Relaxed structures: Cmce Bi2TeO6(010) on I-4 ZnAl2Se4(100)

2 cells of Bi2TeO6(010) on 1 of ZnAl2Se4(100), with [001] along [010]; the film is strained by +3.2% and +1.2% in the plane and −1.8% along its normal. The learned potential PET-MAD placed the film on the substrate, for up to three pairs of terminations. DFT then relaxed up to 6 Å on each side of the interface, with the rest of the substrate held and the rest of the film rigid, and the same atoms of each slab alone.

The interface (14 Al, 24 Bi, 72 O, 28 Se, 12 Te and 7 Zn atoms), relaxed in r2SCAN+rVV10:
157
Lattice="5.5429 0 0 0 10.8518 0 0 0 57.6" pbc="T T F"
Se 1.463 1.282 6.581
Se 4.113 4.137 6.693
Al 2.74 2.65 7.924
Zn 0.349 0.457 8.413
Al 5.171 4.981 8.514
Se 4.135 6.881 9.47
Se 1.454 9.416 9.524
Se 4.095 1.47 9.62
Se 1.417 3.954 9.587
Al 2.786 10.835 10.938
Zn 2.758 5.45 10.971
Al 0.011 8.152 10.952
Se 1.373 1.414 12.268
Se 4.231 3.991 12.32
Se 1.403 6.86 12.412
Se 4.083 9.417 12.356
Zn 0 0 13.724
Al 2.771 2.713 13.724
Al 0 5.426 13.724
Se 4.14 6.86 15.036
Se 1.312 3.991 15.127
Se 1.46 9.417 15.092
Se 4.175 1.435 15.183
Al 2.771 0 16.495
Zn 2.771 5.426 16.495
Al 0 8.139 16.495
Se 1.368 1.435 17.807
Se 4.231 3.991 17.863
Se 4.083 9.417 17.898
Se 1.403 6.86 17.955
Zn 0 0 19.267
Al 2.771 2.713 19.267
Al 0 5.426 19.267
Se 1.426 9.328 20.465
Se 4.109 6.796 20.57
Se 1.361 4.022 20.698
Se 4.167 1.409 20.759
Al 0.017 8.075 21.949
Al 2.704 10.715 21.875
Zn 2.796 5.438 22.228
Se 1.334 1.378 23.263
Se 3.98 9.276 23.273
Se 4.532 4.264 23.508
Se 1.421 7.03 23.534
Zn 5.063 0.218 24.418
Se 2.829 1.256 25.085
Al 5.503 5.787 25.151
Al 3.89 3.421 25.672
Se 1.949 4.75 26.094
O 4.963 7.235 26.065
O 5.465 10.439 26.195
O 4.751 4.79 26.561
O 4.764 2.257 26.704
Bi 0.699 8.631 26.995
Bi 4.179 0.305 27.796
Bi 3.766 6.261 27.906
Bi 0.427 3.476 28.141
O 4.652 8.964 28.223
O 0.406 1.052 28.73
O 3.802 3.985 28.819
O 0.247 6.098 28.781
O 2.381 2.072 30.119
O 2.246 7.314 30.058
O 1.812 10.242 30.219
O 1.784 4.647 30.362
Te 0.759 0.893 30.644
Te 3.482 8.985 30.637
Te 3.463 3.623 30.661
Te 0.723 6.295 30.66
O 5.175 2.591 30.782
O 5.145 7.798 31.012
O 4.686 10.764 30.956
O 4.624 5.175 31.122
O 1.191 0.94 32.472
O 3.106 3.478 32.471
O 1.191 6.366 32.472
O 3.106 8.904 32.471
Bi 3.446 0.846 33.459
Bi 0.846 3.563 33.466
Bi 3.446 6.272 33.459
Bi 0.846 8.989 33.466
O 2.15 2.205 34.731
O 4.915 2.203 34.714
O 2.15 4.923 34.719
O 4.916 4.924 34.715
O 2.15 7.631 34.731
O 4.915 7.629 34.714
O 2.15 10.348 34.719
O 4.916 10.35 34.715
Bi 0.681 0.848 35.974
Bi 3.613 3.563 35.973
Bi 0.681 6.274 35.974
Bi 3.613 8.989 35.973
O 3.965 0.939 36.961
O 0.331 3.479 36.963
O 3.965 6.365 36.961
O 0.331 8.905 36.963
O 2.152 4.913 38.266
O 2.152 10.339 38.266
O 2.146 2.203 38.377
O 2.146 7.629 38.377
Te 3.532 0.849 38.766
Te 0.766 3.561 38.766
Te 3.532 6.275 38.766
Te 0.766 8.987 38.766
O 4.928 4.925 39.148
O 4.928 10.351 39.148
O 4.915 2.209 39.261
O 4.915 7.635 39.261
O 3.106 0.766 40.57
O 1.191 3.653 40.571
O 3.106 6.191 40.57
O 1.191 9.079 40.571
Bi 0.846 0.85 41.565
Bi 3.446 3.559 41.559
Bi 0.846 6.276 41.565
Bi 3.446 8.985 41.559
O 2.15 2.21 42.818
O 4.916 2.211 42.815
O 2.15 4.918 42.831
O 4.915 4.916 42.814
O 2.15 7.636 42.818
O 4.916 7.637 42.815
O 2.15 10.344 42.831
O 4.915 10.342 42.814
Bi 3.613 0.85 44.073
Bi 0.681 3.561 44.074
Bi 3.613 6.276 44.073
Bi 0.681 8.987 44.074
O 0.331 0.766 45.062
O 3.965 3.652 45.061
O 0.331 6.192 45.062
O 3.965 9.078 45.061
O 2.303 2.04 46.38
O 1.987 4.742 46.434
O 2.303 7.466 46.38
O 1.987 10.168 46.434
Te 0.763 0.831 46.883
Te 3.534 3.56 46.882
Te 0.763 6.257 46.883
Te 3.534 8.986 46.882
O 5.102 2.357 47.339
O 5.102 7.783 47.339
O 4.742 5.068 47.416
O 4.742 10.493 47.416
O 1.319 0.772 48.695
O 2.984 3.438 48.692
O 1.319 6.198 48.695
O 2.984 8.864 48.692
Bi 3.167 1.066 49.929
Bi 1.137 3.769 49.922
Bi 3.167 6.492 49.929
Bi 1.137 9.195 49.922
O 1.838 2.183 51.01
O 2.455 4.896 51
O 1.838 7.609 51.01
O 2.455 10.322 51

The strained slab of Cmce Bi2TeO6(010) alone (24 Bi, 72 O and 12 Te atoms), relaxed in r2SCAN+rVV10:
108
Lattice="5.5429 0 0 0 10.8518 0 0 0 38.4" pbc="T T F"
O 4.646 2.201 6.994
O 5.193 4.911 6.981
O 4.646 7.627 6.994
O 5.193 10.337 6.98
Bi 3.896 0.623 8.056
Bi 0.394 3.345 8.066
Bi 3.896 6.049 8.056
Bi 0.393 8.772 8.066
O 0.225 0.908 9.291
O 4.075 3.674 9.292
O 0.225 6.334 9.291
O 4.074 9.1 9.292
O 2.337 2.044 10.58
O 2.337 7.47 10.58
O 1.966 4.754 10.669
O 1.965 10.178 10.668
Te 0.766 0.857 11.095
Te 3.54 3.553 11.095
Te 0.766 6.284 11.095
Te 3.54 8.979 11.095
O 5.089 2.372 11.528
O 5.088 7.799 11.528
O 4.77 5.073 11.589
O 4.769 10.499 11.59
O 1.198 0.92 12.908
O 3.113 3.458 12.907
O 1.198 6.346 12.908
O 3.113 8.884 12.907
Bi 3.454 0.826 13.895
Bi 0.853 3.543 13.902
Bi 3.454 6.252 13.895
Bi 0.853 8.969 13.902
O 2.157 2.185 15.168
O 4.922 2.183 15.15
O 2.157 4.902 15.155
O 4.923 4.904 15.152
O 2.157 7.611 15.168
O 4.922 7.609 15.15
O 2.157 10.328 15.155
O 4.923 10.329 15.152
Bi 0.688 0.828 16.41
Bi 3.62 3.542 16.41
Bi 0.688 6.254 16.41
Bi 3.62 8.968 16.41
O 3.972 0.919 17.398
O 0.338 3.459 17.399
O 3.972 6.345 17.398
O 0.338 8.885 17.399
O 2.159 4.893 18.702
O 2.159 10.319 18.702
O 2.153 2.183 18.814
O 2.153 7.609 18.814
Te 3.539 0.829 19.202
Te 0.773 3.541 19.202
Te 3.539 6.255 19.202
Te 0.773 8.967 19.202
O 4.935 4.905 19.584
O 4.935 10.331 19.584
O 4.922 2.189 19.697
O 4.922 7.614 19.697
O 3.113 0.746 21.006
O 1.198 3.633 21.007
O 3.113 6.171 21.006
O 1.198 9.059 21.007
Bi 0.853 0.83 22.002
Bi 3.454 3.539 21.995
Bi 0.853 6.256 22.002
Bi 3.454 8.964 21.995
O 4.922 4.896 23.25
O 4.922 10.322 23.25
O 2.157 2.189 23.254
O 4.923 2.191 23.251
O 2.157 4.898 23.267
O 2.157 7.615 23.254
O 4.923 7.617 23.251
O 2.157 10.324 23.267
Bi 3.62 0.83 24.509
Bi 0.688 3.541 24.51
Bi 3.62 6.256 24.509
Bi 0.688 8.967 24.51
O 0.338 0.746 25.498
O 3.972 3.632 25.497
O 0.338 6.172 25.498
O 3.972 9.058 25.497
O 2.31 2.02 26.816
O 2.31 7.446 26.816
O 1.994 4.722 26.871
O 1.994 10.148 26.871
Te 0.77 0.811 27.32
Te 3.541 3.54 27.318
Te 0.77 6.237 27.32
Te 3.541 8.966 27.318
O 5.109 2.337 27.775
O 5.109 7.763 27.775
O 4.75 5.047 27.852
O 4.75 10.473 27.852
O 1.326 0.752 29.131
O 2.991 3.418 29.128
O 1.326 6.178 29.131
O 2.991 8.844 29.128
Bi 3.174 1.046 30.365
Bi 1.144 3.749 30.358
Bi 3.174 6.471 30.365
Bi 1.144 9.175 30.358
O 1.845 2.163 31.447
O 2.462 4.876 31.436
O 1.845 7.589 31.447
O 2.462 10.302 31.436
